Relaxed point defects in In3GaSb4 (P-43m)

Each is one defect in a periodic cell, named by the atoms that it adds and removes. Nearby atoms may have rearranged, and its site needn't be the most stable one. Unless it was free, the lattice is the bulk crystal's, which may come from another functional.

One interstitial Al atom (AlGa12In36Sb48, charge +3), relaxed in r2SCAN+rVV10:
97
Lattice="6.4177 12.8353 6.4177 6.4177 6.4177 -12.8353 -6.4177 12.8353 -6.4177" pbc="T T T"
Sb 1.519 20.816 -17.727
In 3.21 19.273 -15.927
Sb 4.839 14.373 -14.356
Sb 1.522 17.683 -14.37
Sb 4.872 27.228 -14.344
In 3.212 16.059 -12.806
Ga 6.417 19.244 -12.81
Ga 0.016 19.257 -12.827
In 3.204 22.461 -12.817
Ga 6.415 25.646 -12.829
Sb 4.863 11.3 -11.324
Sb 1.54 14.362 -11.287
Sb 7.956 14.409 -11.293
Sb -1.596 17.743 -11.318
Sb 4.866 17.718 -11.277
Sb 1.541 20.804 -11.288
Sb 7.951 20.816 -11.295
Sb 4.863 24.132 -11.285
Sb 7.913 27.21 -11.254
In 0.077 16.16 -9.73
In 0.008 9.637 -9.617
In 3.246 12.858 -9.62
In 6.417 16.057 -9.618
In 3.205 19.263 -9.629
In 9.59 19.261 -9.62
In 0.004 22.461 -9.627
In 6.403 22.457 -9.628
In 3.199 25.678 -9.634
In 9.618 25.666 -9.621
In 6.378 28.879 -9.609
In 6.344 9.734 -9.533
Sb 4.882 7.941 -7.971
Sb 1.592 11.282 -7.993
Sb 8.003 11.325 -7.952
Sb 4.893 14.389 -7.961
Sb 7.945 17.728 -7.96
Sb 4.867 20.8 -7.963
Sb 11.248 20.834 -7.984
Sb 1.543 24.135 -7.977
Sb 7.945 24.132 -7.976
Sb 4.856 27.208 -7.955
Sb -1.53 14.379 -7.95
Sb 1.55 17.713 -7.939
In 3.252 9.636 -6.422
Al -3.226 12.847 -6.435
Ga 0.146 12.839 -6.405
Ga 6.419 12.835 -6.411
In 3.246 16.048 -6.423
In 9.589 16.051 -6.422
In -3.208 16.187 -6.429
Ga 12.697 19.246 -6.417
Ga -0.006 19.261 -6.424
Ga 6.408 19.26 -6.408
In 3.207 22.472 -6.447
In 9.591 22.469 -6.415
Ga 6.415 25.666 -6.426
Sb 1.542 7.984 -4.916
Sb -1.528 11.304 -4.885
Sb 4.885 11.296 -4.873
Sb 7.953 14.387 -4.874
Sb 4.877 17.719 -4.867
Sb 1.576 20.792 -4.899
Sb 7.944 20.817 -4.875
Sb 4.887 24.107 -4.888
Sb 1.586 14.427 -4.846
Sb -1.519 17.742 -4.837
Sb 11.238 17.695 -4.844
In -0.103 22.358 -3.323
In 3.194 25.694 -3.34
In 3.205 6.466 -3.205
In 3.241 12.84 -3.213
In 6.414 16.039 -3.21
In 0.014 16.054 -3.193
In 3.205 19.239 -3.21
In 9.59 19.275 -3.207
In 0.069 9.541 -3.113
Sb 1.512 4.913 -1.594
Sb 1.551 11.33 -1.553
Sb 7.95 17.715 -1.553
Sb 4.899 20.781 -1.573
Sb 1.516 24.132 -1.553
Sb 4.877 7.979 -1.545
Sb -1.514 14.416 -1.517
Sb 4.876 14.39 -1.543
Sb 1.551 17.72 -1.539
Ga 0.013 6.431 0.011
In 3.205 9.622 -0.008
Ga 6.418 12.823 -0.02
In 3.207 16.035 -0.002
In 9.618 16.042 -0.026
Ga 6.416 19.23 0.007
In 3.198 22.331 0
Sb 4.849 11.333 1.54
Sb 7.91 14.432 1.517
Sb 4.844 17.727 1.537
In 3.208 6.459 3.199
In 6.378 16.062 3.204

One interstitial Al atom (AlGa12In36Sb48, charge +1), relaxed in r2SCAN+rVV10:
97
Lattice="6.4177 12.8353 6.4177 6.4177 6.4177 -12.8353 -6.4177 12.8353 -6.4177" pbc="T T T"
Sb 1.505 20.761 -17.736
In 3.213 12.833 -16.029
In 3.201 19.183 -16.026
Sb 4.872 14.382 -14.371
Sb 1.524 17.691 -14.355
Sb 4.897 27.232 -14.352
Sb 4.906 20.752 -14.329
Ga 0.002 12.829 -12.826
Ga 6.415 12.832 -12.826
In 3.216 16.03 -12.818
Ga -0.012 19.239 -12.811
Ga 6.467 19.192 -12.778
In 3.215 22.458 -12.752
Ga 6.431 25.67 -12.811
Sb 4.849 11.304 -11.294
Sb 1.543 14.38 -11.286
Sb 7.953 14.394 -11.293
Sb -1.564 17.701 -11.278
Sb 4.859 17.696 -11.265
Sb 1.53 20.786 -11.266
Sb 7.97 20.816 -11.277
Sb 4.885 24.143 -11.258
Sb 7.971 27.223 -11.275
In 6.349 9.624 -9.614
In 3.201 12.842 -9.608
In 9.638 12.901 -9.612
In 0.006 16.042 -9.628
In 6.414 16.036 -9.601
In 9.624 19.245 -9.621
In 3.225 19.253 -9.608
In 6.425 22.453 -9.603
In 3.203 25.681 -9.606
In 6.407 28.862 -9.617
Sb 1.541 11.286 -7.962
Sb -1.534 14.365 -7.974
Sb 1.564 17.696 -7.976
Sb 7.965 17.709 -7.959
Sb 11.278 20.807 -7.968
Sb 1.549 24.131 -7.955
Sb 7.965 24.132 -7.958
Sb 4.856 7.948 -7.939
Sb 7.934 11.323 -7.92
Sb 4.849 14.395 -7.947
Sb 4.878 20.8 -7.95
Sb 4.871 27.215 -7.946
In -3.21 16.04 -6.482
Ga 12.787 19.189 -6.457
Ga 0.058 19.297 -6.467
Ga -0.002 6.411 -6.408
In 3.198 9.626 -6.401
Ga 0.001 12.823 -6.411
Ga 6.369 12.875 -6.357
In 9.612 16.038 -6.402
In 3.213 16.056 -6.399
Ga 6.42 19.245 -6.41
In 3.226 22.472 -6.419
In 9.616 22.451 -6.416
Sb 1.533 7.968 -4.868
Sb -1.539 11.277 -4.871
Sb 1.554 14.369 -4.877
Sb -1.506 17.743 -4.902
Sb 4.874 17.715 -4.86
Sb 11.271 17.694 -4.852
Sb 1.569 20.815 -4.876
Sb 7.955 20.802 -4.87
Sb 4.878 24.129 -4.864
Sb 4.855 11.281 -4.848
Sb 7.955 14.397 -4.843
In 3.208 6.43 -3.208
In 0.003 9.616 -3.191
In 6.422 9.641 -3.193
In 3.216 12.836 -3.187
Al -3.205 16.046 -3.213
In 0.064 16.04 -3.19
In 6.411 16.053 -3.187
In 9.61 19.25 -3.204
In 3.221 19.265 -3.205
In 0.011 22.457 -3.217
In 6.415 22.454 -3.203
In 3.204 25.665 -3.22
Sb 1.526 4.887 -1.562
Sb 4.873 7.979 -1.561
Sb 1.562 11.277 -1.551
Sb 1.558 24.113 -1.558
Sb 4.879 14.382 -1.536
Sb 1.564 17.728 -1.527
Sb 7.964 17.713 -1.534
Sb 4.878 20.802 -1.534
In 3.223 9.621 0.006
Ga 6.417 12.826 0.009
In 3.222 16.035 0.011
In 9.62 16.036 0.004
In 3.21 22.451 0.003
Sb 7.957 14.383 1.543
Sb 4.869 11.292 1.556
Sb 4.865 17.715 1.554
In 6.408 16.032 3.203

One interstitial Al atom (AlGa12In36Sb48, charge +2, atomic moments summing to 0.5 μB), relaxed in r2SCAN+rVV10:
97
Lattice="6.4177 12.8353 6.4177 6.4177 6.4177 -12.8353 -6.4177 12.8353 -6.4177" pbc="T T T"
Sb 1.529 20.821 -17.693
In 3.212 19.259 -15.919
Sb 4.844 14.372 -14.357
Sb 1.521 17.682 -14.35
Sb 4.901 20.827 -14.341
Sb 4.87 27.216 -14.349
Ga 6.418 12.839 -12.822
In 3.212 16.046 -12.803
Ga 0.004 19.25 -12.815
Ga 6.422 19.239 -12.806
In 3.204 22.462 -12.811
Ga 6.413 25.641 -12.827
Sb 4.855 11.298 -11.308
Sb 1.549 14.358 -11.29
Sb 7.958 14.392 -11.292
Sb -1.58 17.728 -11.303
Sb 4.868 17.71 -11.273
Sb 1.54 20.799 -11.286
Sb 7.958 20.809 -11.289
Sb 4.863 24.128 -11.276
Sb 7.928 27.192 -11.261
In 0.068 16.121 -9.702
In 0.011 9.621 -9.627
In 3.233 12.846 -9.613
In 9.623 12.862 -9.62
In 6.421 16.042 -9.618
In 3.208 19.26 -9.624
In 9.604 19.256 -9.619
In 0.002 22.457 -9.622
In 6.41 22.454 -9.623
In 3.205 25.676 -9.622
In 9.625 25.657 -9.617
In 6.401 28.873 -9.614
In 6.349 9.707 -9.544
Sb 4.874 7.941 -7.958
Sb 1.58 11.272 -7.983
Sb -1.525 14.395 -7.97
Sb 4.887 14.383 -7.956
Sb 7.957 17.712 -7.961
Sb 4.877 20.793 -7.964
Sb 11.265 20.817 -7.974
Sb 1.544 24.129 -7.97
Sb 7.955 24.125 -7.971
Sb 4.868 27.213 -7.956
Sb 7.984 11.314 -7.945
Sb 1.556 17.713 -7.949
In 3.239 9.626 -6.413
Al -3.214 12.839 -6.419
Ga 0.106 12.822 -6.404
Ga 6.418 12.834 -6.402
In 3.234 16.044 -6.419
In 9.602 16.04 -6.412
In -3.205 16.167 -6.416
Ga 6.416 19.245 -6.413
Ga 12.736 19.24 -6.406
Ga 0.003 19.256 -6.421
In 3.212 22.458 -6.443
In 9.607 22.462 -6.417
Ga 6.422 25.663 -6.427
Sb 1.548 7.969 -4.899
Sb 4.878 11.291 -4.866
Sb 1.575 14.406 -4.855
Sb 7.956 14.384 -4.864
Sb 4.878 17.709 -4.869
Sb 1.57 20.791 -4.893
Sb 7.957 20.802 -4.88
Sb 4.892 24.103 -4.896
Sb -1.528 11.27 -4.845
Sb -1.521 17.743 -4.837
Sb 11.25 17.693 -4.844
In -0.074 22.377 -3.288
In 3.206 25.677 -3.323
In 3.21 6.445 -3.203
In 3.23 12.835 -3.204
In 0.013 16.044 -3.197
In 6.416 16.038 -3.204
In 3.209 19.237 -3.211
In 9.602 19.263 -3.201
In 0.069 9.543 -3.123
Sb 1.517 4.906 -1.576
Sb 4.902 20.771 -1.568
Sb 1.524 24.107 -1.565
Sb 4.875 7.972 -1.539
Sb 1.553 11.316 -1.541
Sb 4.873 14.387 -1.542
Sb 1.551 17.712 -1.541
Sb 7.958 17.708 -1.548
In 3.209 9.62 0.003
Ga 6.414 12.822 -0.014
In 3.21 16.036 0.003
In 9.626 16.043 -0.016
Ga 6.422 19.226 0.009
In 3.209 22.338 0.004
Sb 4.856 11.319 1.544
Sb 7.928 14.412 1.516
Sb 4.86 17.713 1.547
In 6.4 16.046 3.21

One interstitial Cl atom (ClGa6In18Sb24, atomic moments summing to 0.5 μB), loosely relaxed in r2SCAN+rVV10:
49
Lattice="6.4177 -6.4177 6.4177 6.4177 -6.4177 -6.4177 6.4177 12.8353 0" pbc="T T T"
Sb 11.233 4.818 -4.875
Sb 8.028 1.542 -4.743
Sb 8.783 -3.924 -3.924
In 12.746 -3.194 -3.177
In 12.82 3.194 -3.215
In 9.621 6.417 -3.207
In 6.286 -3.119 -3.092
In 9.672 -0.033 -3.117
In 9.735 -6.393 -3.009
Sb 14.354 -1.579 -1.556
Sb 7.925 4.881 -1.577
Sb 4.821 1.543 -1.492
Sb 11.307 1.559 -1.493
Sb 14.341 4.891 -1.547
Sb 11.264 7.946 -1.499
Sb 7.885 -1.445 -1.436
Sb 11.428 -4.897 -1.346
Ga 6.419 -6.408 0.043
In 9.605 -3.187 -0.025
In 15.988 -3.244 0.005
In 3.208 -3.12 -0.029
Ga 12.835 -0.054 -0.009
In 9.584 3.234 -0.026
In 16.019 3.222 -0.014
In 3.328 3.381 0.011
Ga 6.504 6.536 -0.033
Ga 6.419 0.122 0.119
Ga 12.956 -6.43 0.155
Cl 1.544 0.595 0.487
Sb 14.408 1.467 1.471
Sb 11.235 4.885 1.523
Sb 5.004 5.045 1.536
Sb 8.002 8.048 1.521
Sb 11.256 -7.949 1.556
Sb 7.959 -4.84 1.558
Sb 4.83 -1.461 1.572
Sb 11.254 -1.544 1.556
Sb 7.967 1.633 1.627
In 12.708 3.02 3.004
In 9.569 -6.418 3.234
In 6.361 -3.203 3.184
In 12.767 -3.227 3.22
In 9.573 -0.031 3.234
In 9.544 6.409 3.175
Sb 14.313 4.611 4.597
Sb 11.201 7.96 4.801
Sb 7.913 -1.58 4.904
Sb 11.243 1.53 4.864
Ga 12.551 6.013 5.996

One interstitial Cl atom (ClGa12In36Sb48, charge -1), relaxed in r2SCAN+rVV10:
97
Lattice="6.4177 12.8353 6.4177 6.4177 6.4177 -12.8353 -6.4177 12.8353 -6.4177" pbc="T T T"
In 3.228 12.833 -16.016
In 0.013 16.039 -16.019
In 3.217 19.303 -16.019
Sb 4.891 14.366 -14.351
Sb 1.564 17.704 -14.367
Sb 4.885 27.196 -14.363
Sb 4.995 20.672 -14.243
In 3.228 22.447 -12.872
In 3.23 9.61 -12.813
Ga 0.025 12.824 -12.817
Ga 6.434 12.802 -12.802
In -3.204 16.028 -12.818
In 3.224 16.031 -12.82
Ga 0.008 19.212 -12.802
Ga 6.443 25.658 -12.803
Ga 6.501 19.145 -12.74
Sb 4.89 11.265 -11.255
Sb 1.562 14.373 -11.275
Sb 7.981 14.354 -11.262
Sb -1.55 17.684 -11.259
Sb 1.554 20.803 -11.3
Sb 7.989 20.78 -11.259
Sb 4.874 24.12 -11.281
Sb 7.979 27.218 -11.263
Sb 4.905 17.652 -11.244
In 3.249 19.259 -9.658
In 3.227 6.413 -9.609
In 0.006 9.61 -9.61
In 6.486 9.595 -9.602
In -3.203 12.835 -9.6
In 3.224 12.819 -9.606
In 0.005 16.013 -9.602
In 6.428 15.985 -9.575
In 9.634 19.233 -9.608
In 6.434 22.456 -9.619
In 3.22 25.671 -9.617
Sb 1.558 11.269 -7.954
Sb 1.587 17.719 -8.02
Sb 4.891 20.797 -7.96
Sb 11.281 20.774 -7.963
Sb 1.552 24.125 -7.966
Sb 4.899 7.944 -7.941
Sb -1.535 14.364 -7.925
Sb 4.839 14.39 -7.916
Sb 7.97 17.69 -7.948
Sb 7.982 24.115 -7.949
Sb 4.884 27.209 -7.945
Sb 7.874 11.383 -7.849
Ga 12.776 19.142 -6.467
Ga 0.093 19.309 -6.51
Ga 0.001 6.406 -6.392
In -3.196 9.623 -6.395
In 3.221 9.597 -6.406
Ga 0.016 12.798 -6.392
In 9.605 15.99 -6.401
In 3.171 16.054 -6.4
Ga 6.421 19.233 -6.401
In 3.253 22.488 -6.419
Ga 6.343 12.868 -6.329
In -3.191 16.029 -6.346
Sb -4.972 14.257 -4.97
Sb -1.422 17.826 -4.986
Sb 1.544 7.956 -4.855
Sb 1.516 14.39 -4.851
Sb 4.86 17.703 -4.856
Sb 11.255 17.655 -4.863
Sb 1.595 20.818 -4.908
Sb 7.968 20.789 -4.861
Sb 4.891 24.14 -4.85
Sb -1.546 11.287 -4.84
Sb 4.812 11.305 -4.831
Sb 7.93 14.389 -4.822
In 0.005 3.195 -3.184
In 3.209 6.406 -3.187
In 0.002 9.612 -3.184
In 6.424 9.645 -3.239
In 3.167 12.845 -3.167
Cl -3.171 16.02 -3.214
In -0.078 16.039 -3.191
In 6.412 16.061 -3.166
In -3.181 19.19 -3.191
In 3.2 19.251 -3.194
In 0.011 22.408 -3.226
Sb 4.904 7.982 -1.582
Sb 1.546 24.074 -1.574
Sb 1.561 4.853 -1.52
Sb 1.579 11.239 -1.511
Sb 4.868 14.379 -1.525
Sb 1.535 17.699 -1.544
Sb 7.974 17.717 -1.521
Sb 4.873 20.791 -1.531
In 3.242 9.571 0.017
Ga 6.419 12.816 0.012
In 3.201 16.039 0.013
Sb 4.874 11.271 1.56
Sb 7.96 14.373 1.557
Sb 4.87 17.696 1.564

One interstitial Cl atom (ClGa12In36Sb48, charge +1), relaxed in r2SCAN+rVV10:
97
Lattice="6.4177 12.8353 6.4177 6.4177 6.4177 -12.8353 -6.4177 12.8353 -6.4177" pbc="T T T"
Sb 2.093 21.445 -17.052
In 0.029 16.028 -16.055
In 3.23 12.847 -16.021
In 3.416 19.272 -15.782
Sb 4.877 14.392 -14.355
Sb 1.544 17.726 -14.385
Sb 4.862 27.196 -14.358
Ga 0.014 12.837 -12.841
In 3.209 16.053 -12.827
Ga 0.017 19.238 -12.803
In 3.239 22.469 -12.802
Sb 4.828 11.329 -11.315
Sb 1.53 14.399 -11.299
Sb -1.566 17.715 -11.281
Sb 4.898 17.71 -11.295
Sb 1.558 20.808 -11.293
Sb 4.881 24.153 -11.27
In -0.02 9.643 -9.619
In 3.179 12.861 -9.619
In -0.057 15.999 -9.628
In 6.408 16.024 -9.623
In 9.603 19.227 -9.641
In 3.23 19.25 -9.647
In 6.419 22.454 -9.628
In 3.214 25.685 -9.61
In 6.205 9.722 -9.499
Sb 1.532 11.3 -7.962
Sb 4.877 14.37 -7.961
Sb 1.568 17.657 -8.04
Sb 7.952 17.696 -7.971
Sb 4.876 20.801 -7.971
Sb 11.236 20.806 -8.007
Sb 1.54 24.127 -7.984
Sb 7.964 24.129 -7.979
Sb 4.883 27.238 -7.961
Sb 4.821 7.908 -7.919
Sb 7.977 11.286 -7.948
Sb -1.606 14.372 -7.916
Ga 0.122 19.274 -6.518
In 3.21 3.219 -6.426
Ga 0.001 6.416 -6.412
In 3.174 9.622 -6.398
Ga 0.001 12.842 -6.402
Ga 6.407 12.827 -6.401
In 3.219 16.047 -6.425
In 9.569 15.997 -6.416
In -2.987 16.291 -6.387
Ga 6.411 19.239 -6.427
In 3.262 22.521 -6.441
In 9.597 22.453 -6.409
Cl -4.777 13.312 -5.975
Sb 1.651 20.766 -4.98
Sb 1.509 7.976 -4.853
Sb -1.599 11.343 -4.868
Sb 4.861 11.282 -4.88
Sb 1.556 14.393 -4.881
Sb 7.934 14.36 -4.856
Sb 11.217 17.647 -4.851
Sb 4.869 17.713 -4.874
Sb 7.921 20.816 -4.882
Sb 4.882 24.177 -4.862
Sb -1.352 17.878 -4.821
In -0.104 22.242 -3.423
In 3.183 6.416 -3.205
In -0.05 9.644 -3.213
In 6.413 9.62 -3.225
In 3.215 12.841 -3.215
In 6.399 16.039 -3.206
In 0.062 16.056 -3.189
In -3.202 19.252 -3.202
In 3.237 19.268 -3.195
In 9.575 19.272 -3.229
In 3.155 25.671 -3.205
Sb 1.485 23.863 -1.818
Sb 4.889 7.946 -1.568
Sb 1.552 11.282 -1.576
Sb 7.949 17.707 -1.556
Sb 1.548 4.855 -1.52
Sb 4.871 14.379 -1.542
Sb 1.589 17.728 -1.529
Sb 4.876 20.826 -1.522
Sb -1.364 14.442 -1.382
Ga 0.032 6.423 0.02
In 3.211 9.603 -0.046
Ga 6.414 12.814 -0.011
In 3.243 16.05 0.018
Ga 0.025 19.243 0.012
In 3.172 22.485 -0.008
Ga 0.114 12.799 0.075
Sb 1.564 7.974 1.549
Sb 4.84 11.28 1.51
Sb 7.956 14.383 1.515
Sb 1.565 20.796 1.546
Sb 1.588 14.403 1.569
Sb 4.889 17.72 1.572
In 6.439 16.021 3.205
Ga 6.064 12.372 5.981

One interstitial N atom (Ga6In18NSb24, charge -3), loosely relaxed in r2SCAN+rVV10:
49
Lattice="6.4177 -6.4177 6.4177 6.4177 -6.4177 -6.4177 6.4177 12.8353 0" pbc="T T T"
Sb 7.759 -4.931 -4.926
Sb 11.22 4.765 -4.893
In 9.895 -6.103 -3.494
In 12.895 3.271 -3.17
In 9.621 6.385 -3.236
In 6.511 -3.195 -3.132
In 9.622 -0.067 -3.133
Sb 8.075 -7.797 -1.664
Sb 14.202 -1.662 -1.668
Sb 4.893 1.526 -1.724
Sb 11.342 1.561 -1.566
Sb 11.298 7.924 -1.585
Sb 1.556 -1.518 -1.542
Sb 7.94 4.874 -1.544
Sb 7.852 -1.419 -1.42
Sb 11.337 -4.936 -1.348
In 9.59 -9.585 -0.095
In 9.604 -3.155 -0.079
In 15.957 -3.214 -0.108
Ga 6.455 -6.429 -0.03
Ga 19.105 -0.056 -0.018
Ga 12.887 -0.009 -0.021
In 9.696 3.232 -0.032
Ga 6.43 6.544 -0.026
In 9.648 9.583 -0.044
Ga 12.892 -6.513 0.074
In 3.483 2.918 0.287
Ga 5.875 0.555 0.584
Sb 7.975 -4.851 1.522
Sb 11.298 -1.531 1.524
Sb 14.415 1.568 1.52
Sb 11.299 4.916 1.539
Sb 4.915 5.052 1.501
Sb 7.985 8.007 1.542
Sb 11.304 -8.08 1.563
Sb 14.46 -4.915 1.555
Sb 4.888 -1.73 1.596
Sb 8.162 1.549 1.584
N 4.729 1.684 1.676
In 6.105 2.917 2.931
In 9.629 -6.454 3.104
In 12.876 -3.21 3.11
In 12.87 3.248 3.17
In 9.534 6.346 3.22
In 6.507 -3.244 3.308
In 9.631 -0.109 3.293
Sb 11.302 1.594 4.803
Sb 11.224 7.917 4.818
Sb 8.095 -1.695 5.051

One interstitial N atom (Ga6In18NSb24, charge -1), loosely relaxed in r2SCAN+rVV10:
49
Lattice="6.4177 -6.4177 6.4177 6.4177 -6.4177 -6.4177 6.4177 12.8353 0" pbc="T T T"
Ga 12.627 6.602 -6.209
N 6.729 -4.95 -4.975
Sb 11.193 4.791 -4.884
Sb 8.087 1.503 -4.827
Sb 8.62 -4.376 -4.43
In 6.096 -3.49 -3.453
In 9.836 -6.505 -3.16
In 12.831 -3.191 -3.172
In 9.637 -0.152 -3.153
In 12.772 3.195 -3.213
In 9.6 6.365 -3.208
Sb 7.809 -1.7 -1.658
Sb 7.914 -7.907 -1.629
Sb 5.018 1.46 -1.616
Sb 11.422 -4.935 -1.457
Sb 14.382 -1.51 -1.535
Sb 11.287 1.489 -1.537
Sb 7.932 4.855 -1.548
Sb 11.202 7.905 -1.478
Sb 1.486 -1.358 -1.388
In 3.469 3.235 -0.152
In 16.025 -3.264 -0.072
In 9.616 -3.224 -0.112
In 15.988 3.252 -0.106
Ga 6.44 -6.402 0.028
In 3.204 -3.111 -0.011
Ga 6.586 -0.027 0.008
In 9.643 3.203 -0.025
Ga 6.482 6.491 -0.001
Ga 12.966 -6.445 0.085
Ga 12.871 0.043 0.068
Sb 11.237 -7.95 1.475
Sb 8.029 -4.876 1.545
Sb 4.993 -1.586 1.524
Sb 11.281 -1.577 1.499
Sb 4.978 4.928 1.513
Sb 11.312 4.853 1.544
Sb 7.985 8.044 1.533
Sb 8.001 1.593 1.59
Sb 14.417 1.624 1.596
In 12.868 -3.231 3.135
In 9.599 6.417 3.142
In 9.631 -6.452 3.238
In 6.457 -3.261 3.22
In 9.641 -0.032 3.19
In 12.896 3.309 3.303
Sb 11.323 1.535 4.828
Sb 11.212 7.969 4.807
Sb 8.017 -1.598 4.889

One interstitial N atom (Ga6In18NSb24, charge -2, atomic moments summing to 0.6 μB), loosely relaxed in r2SCAN+rVV10:
49
Lattice="6.4177 -6.4177 6.4177 6.4177 -6.4177 -6.4177 6.4177 12.8353 0" pbc="T T T"
Sb 7.809 -4.942 -4.947
Sb 8.033 1.502 -4.855
Sb 11.224 4.775 -4.91
In 9.886 -6.129 -3.433
In 12.892 3.276 -3.183
In 9.633 6.394 -3.244
In 6.553 -3.201 -3.146
In 9.615 -0.062 -3.118
Sb 8.077 -7.819 -1.652
Sb 14.217 -1.648 -1.661
Sb 4.896 1.518 -1.714
Sb 4.904 -4.905 -1.595
Sb 11.33 1.573 -1.567
Sb 7.946 4.885 -1.555
Sb 7.841 -1.412 -1.418
Sb 11.333 -4.931 -1.328
In 3.252 -3.242 -0.054
In 9.581 -3.15 -0.076
In 15.957 -3.237 -0.109
In 16.02 3.227 -0.092
Ga 6.459 -6.433 -0.033
Ga 12.842 -0.011 -0.024
In 9.67 3.237 -0.037
Ga 6.451 6.537 -0.024
Ga 12.9 -6.516 0.082
In 3.474 2.965 0.241
Ga 5.847 0.58 0.608
Sb 7.976 -4.86 1.523
Sb 11.279 -1.539 1.525
Sb 14.406 1.543 1.503
Sb 11.302 4.896 1.525
Sb 4.901 5.063 1.499
Sb 7.996 8.019 1.535
Sb 11.318 -8.09 1.557
Sb 4.892 -1.71 1.605
Sb 8.119 1.565 1.594
N 4.705 1.734 1.716
In 6.115 2.984 3
In 9.637 -6.464 3.1
In 12.871 -3.203 3.123
In 12.863 3.223 3.157
In 9.541 6.342 3.191
In 6.5 -3.257 3.305
In 9.618 -0.104 3.284
Sb 7.986 -7.966 4.848
Sb 11.3 1.572 4.808
Sb 11.236 7.892 4.829
Sb 8.078 -1.686 5.033
Ga 12.726 6.326 6.374

One interstitial N atom (Ga6In18NSb24, atomic moments summing to 0.5 μB), loosely relaxed in r2SCAN+rVV10:
49
Lattice="6.4177 -6.4177 6.4177 6.4177 -6.4177 -6.4177 6.4177 12.8353 0" pbc="T T T"
N 6.824 -4.999 -4.863
Sb 11.188 4.858 -4.877
Sb 8.114 1.513 -4.825
Sb 8.749 -4.52 -4.521
In 6.089 -3.501 -3.44
In 12.76 3.207 -3.257
In 9.682 -0.116 -3.167
In 9.578 6.386 -3.175
In 9.876 -6.558 -2.966
Sb 7.888 -1.771 -1.746
Sb 14.362 -1.54 -1.563
Sb 5.002 1.464 -1.645
Sb 17.611 1.596 -1.606
Sb 14.272 4.912 -1.592
Sb 11.305 1.513 -1.54
Sb 7.923 4.844 -1.546
Sb 11.17 7.939 -1.455
Sb 11.483 -4.906 -1.412
Sb 1.442 -1.334 -1.381
In 3.494 3.31 -0.206
In 9.638 -3.231 -0.082
In 16.037 -3.225 -0.07
Ga 6.537 -0.096 -0.082
In 15.955 3.258 -0.078
Ga 6.395 -6.384 0.04
In 3.156 -3.079 -0.001
Ga 12.869 0.031 0.048
In 9.641 3.204 -0.032
Ga 6.488 6.492 -0.009
Ga 12.986 -6.457 0.124
Ga 12.613 -12.585 0.206
Sb 11.222 -7.949 1.491
Sb 8.009 -4.872 1.535
Sb 4.946 -1.551 1.527
Sb 11.285 -1.567 1.507
Sb 8.018 1.498 1.505
Sb 4.998 4.926 1.516
Sb 7.984 8.041 1.537
Sb 14.4 1.611 1.602
Sb 11.284 4.864 1.554
In 12.88 -3.232 3.118
In 9.594 -6.449 3.243
In 6.438 -3.248 3.195
In 9.654 -0.027 3.207
In 6.452 3.159 3.169
In 9.588 6.418 3.167
In 12.873 3.314 3.293
Sb 11.321 1.551 4.845
Sb 7.989 -1.585 4.874

One interstitial N atom (Ga12In36NSb48, charge +1), loosely relaxed in r2SCAN+rVV10:
97
Lattice="6.4177 12.8353 6.4177 6.4177 6.4177 -12.8353 -6.4177 12.8353 -6.4177" pbc="T T T"
Sb 1.363 21.141 -17.886
In 2.998 19.318 -16.24
Sb 4.777 20.755 -14.462
Sb 4.845 14.423 -14.402
Sb 1.49 17.747 -14.449
In 3.186 16.108 -12.887
Ga -0.034 19.262 -12.856
In 3.192 22.435 -12.863
In 3.137 9.742 -12.789
Ga 6.388 12.891 -12.838
Ga 6.409 19.255 -12.828
Ga 6.346 31.346 -12.782
N 6.164 7.532 -12.565
Sb 1.501 14.453 -11.35
Sb 4.802 11.414 -11.275
Sb 7.946 14.418 -11.297
Sb 4.847 17.732 -11.295
Sb -1.597 17.765 -11.301
Sb 1.515 20.804 -11.312
Sb 4.867 24.074 -11.3
Sb 8.043 20.741 -11.204
In -0.04 16.079 -9.669
In 0.014 9.608 -9.624
In 6.318 9.777 -9.577
In 3.156 12.97 -9.629
In 6.419 16.087 -9.632
In 3.179 19.271 -9.633
In 6.432 22.421 -9.632
In 3.214 25.623 -9.633
In 6.448 28.721 -9.543
In 9.816 19.263 -9.433
Sb 4.853 7.98 -8.003
Sb 1.527 11.341 -8.009
Sb -1.547 14.388 -8
Sb 4.874 14.431 -7.956
Sb 1.524 17.704 -7.993
Sb 4.878 20.776 -7.971
Sb 1.548 24.101 -7.966
Sb 7.915 24.156 -7.987
Sb 7.957 11.328 -7.939
Sb 7.996 17.708 -7.94
Sb 4.828 27.155 -7.913
In -3.163 16.162 -6.566
In 3.164 9.641 -6.479
In 9.514 15.846 -6.473
In 3.205 3.234 -6.437
Ga -0.025 12.827 -6.427
Ga 6.351 12.81 -6.408
In 3.179 16.052 -6.421
Ga -0.013 19.228 -6.443
Ga 6.409 19.22 -6.411
In 3.22 22.434 -6.43
Ga 6.387 25.641 -6.377
Sb 1.481 8.038 -4.916
Sb -1.624 11.325 -4.908
Sb 4.819 11.262 -4.889
Sb 1.517 14.385 -4.891
Sb -1.556 17.71 -4.875
Sb 4.864 17.684 -4.872
Sb 1.571 20.732 -4.919
Sb 7.958 20.8 -4.903
Sb 4.851 24.09 -4.851
Sb 7.886 14.299 -4.833
Sb 11.108 17.371 -4.738
In 0.124 3.301 -3.269
In 3.207 6.567 -3.255
In 9.632 19.267 -3.251
In -0.019 22.328 -3.282
In -3.2 6.406 -3.207
In 6.408 9.635 -3.223
In -0.052 9.686 -3.219
In 3.194 12.846 -3.232
In -0.04 16.012 -3.21
In 6.408 16.033 -3.19
In 3.201 19.205 -3.203
In 3.199 25.695 -3.23
Sb 1.619 23.94 -1.661
Sb 1.563 5.024 -1.599
Sb 1.53 11.318 -1.558
Sb 7.964 17.723 -1.573
Sb -1.543 20.719 -1.567
Sb 4.9 20.746 -1.576
Sb 4.876 8.015 -1.524
Sb 4.866 14.359 -1.547
Sb 1.54 17.65 -1.549
In 3.194 9.672 0.012
Ga 6.417 12.804 -0.012
In 3.203 15.994 0.017
Ga 0.003 19.181 0
Ga 6.421 19.226 0
In 3.261 22.359 -0.004
Sb 7.967 14.382 1.503
Sb 4.855 17.693 1.535
Sb 1.548 20.748 1.526
Sb 4.895 11.294 1.581
In 3.171 6.41 3.173
Sb 5.054 14.669 5.048
